Relaxed structures from a DFT study of Br on Ta's site in Ta (Im-3m)

They can include metastable forms and reference structures, such as a clean host or a free molecule. Learned potentials proposed many of the starting structures, and made any amorphous part.

A periodic cell (BrTa215), relaxed in r2SCAN:
216
Lattice="-9.9163 9.9163 9.9163 9.9163 -9.9163 9.9163 9.9163 9.9163 -9.9163" pbc="T T T"
Ta 6.595 6.595 -6.597
Ta 4.954 4.954 -4.955
Ta 8.268 4.956 -4.957
Ta 11.565 4.956 -4.957
Ta 4.956 8.268 -4.957
Ta 8.263 8.263 -4.954
Ta 4.956 11.565 -4.957
Ta 6.607 3.302 -3.301
Ta 9.916 3.303 -3.303
Ta 13.225 3.302 -3.301
Ta 3.302 6.607 -3.301
Ta 6.612 6.612 -3.306
Ta 9.916 6.61 -3.304
Ta 3.303 9.916 -3.303
Ta 6.61 9.916 -3.304
Ta 3.302 13.225 -3.301
Ta 8.265 1.652 -1.652
Ta 11.567 1.652 -1.652
Ta 8.262 4.957 -1.654
Ta 11.571 4.957 -1.654
Ta 1.652 8.265 -1.652
Ta 4.957 8.262 -1.654
Ta 8.265 8.265 -1.655
Ta 1.652 11.567 -1.652
Ta 4.957 11.571 -1.654
Ta 4.954 4.954 -1.646
Ta 3.37 0 -0.001
Ta 9.916 0 0.001
Ta 16.462 0 -0.001
Ta 3.294 3.294 0
Ta 6.613 3.305 0
Ta 9.916 3.309 -0.001
Ta 13.219 3.305 0
Ta 0 3.37 -0.001
Ta 3.305 6.613 0
Ta 6.612 6.612 -0.001
Ta 9.916 6.607 -0.004
Ta 0 9.916 0.001
Ta 3.309 9.916 -0.001
Ta 6.607 9.916 -0.004
Ta 3.305 13.219 0
Ta 0 16.462 -0.001
Br 0 0 0.427
Ta 4.958 4.958 1.649
Ta 8.262 8.262 1.647
Ta 4.966 -1.66 1.658
Ta 8.265 -1.653 1.652
Ta 11.568 -1.653 1.652
Ta 14.867 -1.66 1.658
Ta 1.706 1.706 1.685
Ta 4.966 1.66 1.658
Ta 8.265 1.653 1.652
Ta 11.568 1.653 1.652
Ta 14.867 1.66 1.658
Ta -1.66 4.966 1.658
Ta 1.66 4.966 1.658
Ta 8.265 4.959 1.653
Ta 11.568 4.959 1.653
Ta -1.653 8.265 1.652
Ta 1.653 8.265 1.652
Ta 4.959 8.265 1.653
Ta -1.653 11.568 1.652
Ta 1.653 11.568 1.652
Ta 4.959 11.568 1.653
Ta -1.66 14.867 1.658
Ta 1.66 14.867 1.658
Ta 3.321 -3.321 3.32
Ta 6.613 -3.304 3.304
Ta 9.916 -3.305 3.305
Ta 13.22 -3.304 3.304
Ta 0 0 3.348
Ta 3.309 0 3.302
Ta 6.617 0 3.307
Ta 9.916 0 3.309
Ta 13.216 0 3.307
Ta 16.523 0 3.302
Ta -3.321 3.321 3.32
Ta 0 3.309 3.302
Ta 3.321 3.321 3.32
Ta 6.613 3.304 3.304
Ta 9.916 3.305 3.305
Ta 13.22 3.304 3.304
Ta -3.304 6.613 3.304
Ta 0 6.617 3.307
Ta 3.304 6.613 3.304
Ta 6.614 6.614 3.305
Ta 9.916 6.611 3.3
Ta -3.305 9.916 3.305
Ta 0 9.916 3.309
Ta 3.305 9.916 3.305
Ta 6.611 9.916 3.3
Ta -3.304 13.22 3.304
Ta 0 13.216 3.307
Ta 3.304 13.22 3.304
Ta 0 16.523 3.302
Ta 8.254 8.254 4.947
Ta 4.962 -4.962 4.961
Ta 8.269 -4.963 4.962
Ta 11.564 -4.963 4.962
Ta 1.654 -1.654 4.962
Ta 8.265 -1.655 4.96
Ta 11.568 -1.655 4.96
Ta 4.96 -1.649 4.959
Ta 4.96 1.649 4.959
Ta -1.654 1.654 4.962
Ta 1.654 1.654 4.962
Ta 8.265 1.655 4.96
Ta 11.568 1.655 4.96
Ta -4.962 4.962 4.961
Ta -1.649 4.96 4.959
Ta 1.649 4.96 4.959
Ta 4.962 4.962 4.961
Ta 8.269 4.963 4.962
Ta 11.564 4.963 4.962
Ta -4.963 8.269 4.962
Ta -1.655 8.265 4.96
Ta 1.655 8.265 4.96
Ta 4.963 8.269 4.962
Ta -4.963 11.564 4.962
Ta -1.655 11.568 4.96
Ta 1.655 11.568 4.96
Ta 4.963 11.564 4.962
Ta 3.305 -3.305 6.61
Ta 6.615 -3.309 6.616
Ta 9.916 -3.306 6.613
Ta 0 0 6.618
Ta 3.307 0 6.612
Ta 6.613 0 6.613
Ta 9.916 0 6.608
Ta -3.305 3.305 6.61
Ta 0 3.307 6.612
Ta 3.305 3.305 6.61
Ta 6.615 3.309 6.616
Ta 9.916 3.306 6.613
Ta -3.309 6.615 6.616
Ta 0 6.613 6.613
Ta 3.309 6.615 6.616
Ta 6.614 6.614 6.611
Ta 9.916 6.63 6.621
Ta -3.306 9.916 6.613
Ta 0 9.916 6.608
Ta 3.306 9.916 6.613
Ta 6.63 9.916 6.621
Ta 8.275 8.275 8.243
Ta 4.962 -4.962 8.27
Ta 8.262 -4.958 8.259
Ta 11.571 -4.958 8.259
Ta 1.652 -1.652 8.262
Ta 4.96 -1.655 8.263
Ta 8.265 -1.651 8.264
Ta -1.652 1.652 8.262
Ta 1.652 1.652 8.262
Ta 4.96 1.655 8.263
Ta 8.265 1.651 8.264
Ta -4.962 4.962 8.27
Ta -1.655 4.96 8.263
Ta 1.655 4.96 8.263
Ta 4.962 4.962 8.27
Ta 8.262 4.958 8.259
Ta 11.571 4.958 8.259
Ta -4.958 8.262 8.259
Ta -1.651 8.265 8.264
Ta 1.651 8.265 8.264
Ta 4.958 8.262 8.259
Ta -4.958 11.571 8.259
Ta 4.958 11.571 8.259
Ta 6.622 -6.622 9.916
Ta 3.305 -3.305 9.915
Ta 6.611 -3.303 9.916
Ta 9.916 -3.296 9.914
Ta 0 0 9.918
Ta 3.31 0 9.913
Ta 6.607 0 9.916
Ta -3.305 3.305 9.915
Ta 0 3.31 9.913
Ta 3.305 3.305 9.915
Ta 6.611 3.303 9.916
Ta 9.916 3.296 9.914
Ta -6.622 6.622 9.916
Ta -3.303 6.611 9.916
Ta 0 6.607 9.916
Ta 3.303 6.611 9.916
Ta 6.622 6.622 9.916
Ta -3.296 9.916 9.914
Ta 3.296 9.916 9.914
Ta 8.211 -8.211 11.601
Ta 4.958 -4.958 11.565
Ta 1.654 -1.654 11.563
Ta 4.958 -1.652 11.569
Ta -1.654 1.654 11.563
Ta 1.654 1.654 11.563
Ta 4.958 1.652 11.569
Ta -4.958 4.958 11.565
Ta -1.652 4.958 11.569
Ta 1.652 4.958 11.569
Ta 4.958 4.958 11.565
Ta -8.211 8.211 11.601
Ta 8.211 8.211 11.601
Ta 3.302 -3.302 13.221
Ta 0 0 13.203
Ta 3.305 0 13.216
Ta -3.302 3.302 13.221
Ta 0 3.305 13.216
Ta 3.302 3.302 13.221
Ta 1.662 -1.662 14.863
Ta -1.662 1.662 14.863
Ta 1.662 1.662 14.863
Ta 0 0 16.429
Ta 3.302 -3.302 16.528
Ta 3.286 0 16.538
Ta -3.302 3.302 16.528
Ta 0 3.286 16.538
Ta 3.302 3.302 16.528
Ta 1.641 -1.641 18.16
Ta -1.641 1.641 18.16
Ta 1.641 1.641 18.16
